Relaxed structures: F-43m BeTe(110) on P63mc CdS(11-20)

6 cells of BeTe(110) on 3 of CdS(11-20), with [1-1-2] along [1-100]; the film is strained by +4.0% and +3.7% in the plane and −1.4% along its normal. The learned potential PET-MAD placed the film on the substrate, for up to three pairs of terminations. DFT then relaxed up to 6 Å on each side of the interface, with the rest of the substrate held and the rest of the film rigid, and the same atoms of each slab alone.

The interface (60 Be, 54 Cd, 54 S and 60 Te atoms), relaxed in r2SCAN+rVV10:
228
Lattice="0 7.1867 0 -20.2823 0 0 0 0 50.4" pbc="T T F"
S -19.54 2.268 6.992
S -12.779 2.268 6.992
S -6.018 2.268 6.992
S -16.159 4.918 6.996
S -9.399 4.918 6.996
S -2.638 4.918 6.996
Cd -17.235 2.802 7.611
Cd -10.474 2.802 7.611
Cd -3.713 2.802 7.611
Cd -13.854 4.382 7.61
Cd -7.093 4.382 7.61
Cd -0.332 4.382 7.61
Cd -13.53 1.165 9.114
Cd -6.769 1.165 9.114
Cd -0.008 1.165 9.114
Cd -16.911 6.02 9.117
Cd -10.15 6.02 9.117
Cd -3.39 6.02 9.117
S -16.096 1.238 9.214
S -9.335 1.238 9.214
S -2.574 1.238 9.214
S -19.477 5.948 9.213
S -12.716 5.948 9.213
S -5.955 5.948 9.213
S -19.473 2.373 11.235
S -12.713 2.373 11.235
S -5.952 2.373 11.235
S -16.093 4.813 11.236
S -9.332 4.813 11.236
S -2.571 4.813 11.236
Cd -16.926 2.417 11.307
Cd -10.165 2.417 11.307
Cd -3.404 2.417 11.307
Cd -13.544 4.767 11.307
Cd -6.784 4.767 11.307
Cd -0.023 4.767 11.307
Cd -20.28 1.198 13.332
S -16.059 1.198 13.332
Cd -13.519 1.198 13.332
S -9.299 1.198 13.332
Cd -6.758 1.198 13.332
S -2.538 1.198 13.332
S -19.44 5.989 13.332
Cd -16.899 5.989 13.332
S -12.679 5.989 13.332
Cd -10.138 5.989 13.332
S -5.918 5.989 13.332
Cd -3.378 5.989 13.332
S -19.44 2.396 15.407
Cd -16.899 2.396 15.407
S -12.679 2.396 15.407
Cd -10.138 2.396 15.407
S -5.918 2.396 15.407
Cd -3.378 2.396 15.407
Cd -20.28 4.791 15.407
S -16.059 4.791 15.407
Cd -13.519 4.791 15.407
S -9.299 4.791 15.407
Cd -6.758 4.791 15.407
S -2.538 4.791 15.407
Cd -20.28 1.198 17.482
S -16.059 1.198 17.482
Cd -13.519 1.198 17.482
S -9.299 1.198 17.482
Cd -6.758 1.198 17.482
S -2.538 1.198 17.482
S -19.44 5.989 17.482
Cd -16.899 5.989 17.482
S -12.679 5.989 17.482
Cd -10.138 5.989 17.482
S -5.918 5.989 17.482
Cd -3.378 5.989 17.482
Cd -17.029 2.664 19.31
S -12.63 2.681 19.394
Cd -6.734 4.57 19.447
S -9.275 4.699 19.476
S -2.594 4.705 19.542
Cd -0.066 4.804 19.544
Cd -10.109 2.315 19.576
Cd -3.434 2.317 19.564
S -19.522 2.401 19.579
S -16.031 4.978 19.64
S -5.963 2.121 19.702
Cd -13.491 5.056 19.689
S -16.157 1.589 21.38
S -12.527 6.638 21.434
S -9.32 0.925 21.544
S -2.509 0.922 21.477
Cd -13.688 1.757 21.45
S -19.37 5.943 21.598
Cd -16.862 6.312 21.623
Cd -6.796 0.614 21.655
Cd -20.258 1.139 21.704
S -5.963 5.39 21.693
Cd -10.052 5.694 21.695
Cd -3.468 5.753 21.716
Cd -10.724 2.227 23.187
S -13.014 3.595 23.307
S -9.324 4.183 23.539
Cd -3.498 1.867 23.555
Cd -6.887 3.739 23.557
S -2.436 4.441 23.637
Cd -20.192 4.733 23.697
Cd -16.756 2.058 23.785
S -19.308 2.309 23.776
Cd -13.349 6.178 23.753
S -5.922 1.221 23.952
S -15.813 6.768 23.972
Be -13.359 3.322 25.29
Be -19.904 1.534 25.598
Be -2.99 4.171 25.61
Te -8.789 6.69 25.637
Be -6.358 7.066 25.589
Te -12.258 1.18 25.66
Be -16.57 6.07 25.707
Te -19.056 6.313 25.731
Te -15.735 3.694 25.767
Te -5.452 4.567 25.782
Te -2.068 1.72 25.89
Be -9.879 1.423 26.247
Te -12.267 5.013 27.437
Be -9.745 5.352 27.524
Te -15.659 0.226 27.629
Te -19.029 2.752 27.617
Te -8.848 3.03 27.612
Be -6.301 3.087 27.605
Te -2.113 5.301 27.628
Be -13.164 0.108 27.723
Be -2.986 0.475 27.722
Te -5.466 0.723 27.666
Be -16.546 2.595 27.743
Be -19.898 5.157 27.689
Te -12.259 1.552 29.546
Be -13.092 3.94 29.532
Be -6.377 6.525 29.546
Be -19.891 1.589 29.601
Be -9.729 1.651 29.571
Te -2.113 1.67 29.649
Te -15.623 3.945 29.594
Be -2.988 4.052 29.573
Te -5.506 4.152 29.627
Be -16.507 6.312 29.631
Te -19.016 6.393 29.614
Te -8.9 6.471 29.565
Te -15.643 0.434 31.547
Be -13.121 0.413 31.548
Te -5.502 0.434 31.547
Be -2.98 0.413 31.548
Te -19.023 2.829 31.547
Be -16.502 2.808 31.548
Te -8.882 2.829 31.547
Be -6.361 2.808 31.548
Be -19.882 5.204 31.548
Te -12.262 5.225 31.547
Be -9.741 5.204 31.548
Te -2.121 5.225 31.547
Be -19.882 1.61 33.515
Te -12.262 1.631 33.514
Be -9.741 1.61 33.515
Te -2.121 1.631 33.514
Te -15.643 4.027 33.514
Be -13.121 4.006 33.515
Te -5.502 4.027 33.514
Be -2.98 4.006 33.515
Te -19.023 6.423 33.514
Be -16.502 6.402 33.515
Te -8.882 6.423 33.514
Be -6.361 6.402 33.515
Te -15.643 0.434 35.481
Be -13.121 0.413 35.482
Te -5.502 0.434 35.481
Be -2.98 0.413 35.482
Te -19.023 2.829 35.481
Be -16.502 2.808 35.482
Te -8.882 2.829 35.481
Be -6.361 2.808 35.482
Be -19.882 5.204 35.482
Te -12.262 5.225 35.481
Be -9.741 5.204 35.482
Te -2.121 5.225 35.481
Be -19.882 1.61 37.449
Te -12.262 1.631 37.448
Be -9.741 1.61 37.449
Te -2.121 1.631 37.448
Te -15.643 4.027 37.448
Be -13.121 4.006 37.449
Te -5.502 4.027 37.448
Be -2.98 4.006 37.449
Te -19.023 6.423 37.448
Be -16.502 6.402 37.449
Te -8.882 6.423 37.448
Be -6.361 6.402 37.449
Te -15.65 0.428 39.409
Be -13.128 0.411 39.399
Te -5.509 0.428 39.409
Be -2.987 0.411 39.399
Te -19.031 2.824 39.409
Be -16.509 2.806 39.399
Te -8.889 2.824 39.409
Be -6.367 2.806 39.399
Be -19.889 5.202 39.399
Te -12.27 5.219 39.409
Be -9.748 5.202 39.399
Te -2.129 5.219 39.409
Be -19.885 1.621 41.416
Te -12.258 1.648 41.37
Be -9.744 1.621 41.416
Te -2.117 1.648 41.37
Te -15.639 4.044 41.37
Be -13.124 4.017 41.416
Te -5.498 4.044 41.37
Be -2.983 4.017 41.416
Te -19.019 6.44 41.37
Be -16.505 6.412 41.416
Te -8.878 6.44 41.37
Be -6.364 6.412 41.416
Be -13.359 0.084 42.815
Be -3.218 0.084 42.815
Be -16.739 2.48 42.815
Be -6.598 2.48 42.815
Be -20.119 4.876 42.815
Be -9.978 4.876 42.815
Te -15.684 0.385 43.413
Te -5.543 0.385 43.413
Te -19.065 2.78 43.413
Te -8.924 2.78 43.413
Te -12.304 5.176 43.413
Te -2.163 5.176 43.413

The strained slab of F-43m BeTe(110) alone (60 Be and 60 Te atoms), relaxed in r2SCAN+rVV10:
120
Lattice="0 7.1867 0 -20.2823 0 0 0 0 32" pbc="T T F"
Te -12.302 1.581 7.082
Te -2.161 1.58 7.082
Te -15.682 3.976 7.083
Te -5.542 3.977 7.082
Te -19.063 6.372 7.082
Te -8.922 6.372 7.082
Be -20.118 1.281 7.683
Be -9.976 1.281 7.683
Be -13.357 3.676 7.683
Be -3.216 3.676 7.684
Be -16.738 6.072 7.684
Be -6.596 6.072 7.683
Te -15.636 0.449 9.129
Be -13.12 0.425 9.084
Te -5.495 0.449 9.129
Be -2.979 0.425 9.084
Te -19.017 2.845 9.129
Be -16.5 2.82 9.084
Te -8.876 2.845 9.129
Be -6.359 2.82 9.083
Be -19.881 5.216 9.084
Te -12.256 5.24 9.129
Be -9.74 5.216 9.083
Te -2.115 5.241 9.129
Be -19.886 1.609 11.103
Te -12.266 1.627 11.091
Be -9.744 1.609 11.103
Te -2.125 1.627 11.091
Te -15.646 4.022 11.091
Be -13.125 4.004 11.103
Te -5.505 4.022 11.091
Be -2.984 4.004 11.103
Te -19.027 6.418 11.091
Be -16.505 6.4 11.103
Te -8.886 6.418 11.091
Be -6.364 6.4 11.103
Te -15.638 0.436 13.052
Be -13.117 0.415 13.052
Te -5.497 0.436 13.052
Be -2.975 0.415 13.052
Te -19.018 2.832 13.052
Be -16.497 2.811 13.052
Te -8.877 2.832 13.052
Be -6.356 2.811 13.052
Be -19.877 5.206 13.052
Te -12.258 5.227 13.052
Be -9.736 5.206 13.052
Te -2.116 5.227 13.052
Be -19.877 1.613 15.02
Te -12.258 1.634 15.019
Be -9.736 1.613 15.02
Te -2.116 1.634 15.019
Te -15.638 4.03 15.019
Be -13.117 4.009 15.02
Te -5.497 4.03 15.019
Be -2.975 4.009 15.02
Te -19.018 6.425 15.019
Be -16.497 6.404 15.02
Te -8.877 6.425 15.019
Be -6.356 6.404 15.02
Te -15.638 0.436 16.986
Be -13.117 0.415 16.987
Te -5.497 0.436 16.986
Be -2.975 0.415 16.987
Te -19.018 2.832 16.986
Be -16.497 2.811 16.987
Te -8.877 2.832 16.986
Be -6.356 2.811 16.987
Be -19.877 5.206 16.987
Te -12.258 5.227 16.986
Be -9.736 5.206 16.987
Te -2.116 5.227 16.986
Be -19.877 1.613 18.954
Te -12.258 1.634 18.953
Be -9.736 1.613 18.954
Te -2.116 1.634 18.953
Te -15.638 4.03 18.953
Be -13.117 4.009 18.954
Te -5.497 4.03 18.953
Be -2.975 4.009 18.954
Te -19.018 6.425 18.953
Be -16.497 6.404 18.954
Te -8.877 6.425 18.953
Be -6.356 6.404 18.954
Te -15.645 0.431 20.914
Be -13.123 0.413 20.904
Te -5.504 0.431 20.914
Be -2.982 0.413 20.904
Te -19.026 2.826 20.914
Be -16.503 2.809 20.904
Te -8.884 2.826 20.914
Be -6.362 2.809 20.904
Be -19.884 5.205 20.904
Te -12.265 5.222 20.914
Be -9.743 5.205 20.904
Te -2.124 5.222 20.914
Be -19.88 1.624 22.92
Be -9.739 1.624 22.92
Te -12.253 1.651 22.875
Te -2.112 1.651 22.875
Te -15.634 4.047 22.875
Be -13.119 4.019 22.92
Te -5.493 4.047 22.875
Be -2.978 4.019 22.92
Te -19.014 6.442 22.875
Be -16.5 6.415 22.92
Te -8.873 6.442 22.875
Be -6.359 6.415 22.92
Be -13.354 0.087 24.319
Be -3.213 0.087 24.319
Be -16.734 2.483 24.319
Be -6.593 2.483 24.319
Be -20.114 4.878 24.319
Be -9.973 4.878 24.319
Te -15.679 0.387 24.918
Te -5.538 0.387 24.918
Te -19.06 2.783 24.918
Te -8.918 2.783 24.918
Te -12.299 5.178 24.918
Te -2.158 5.178 24.918
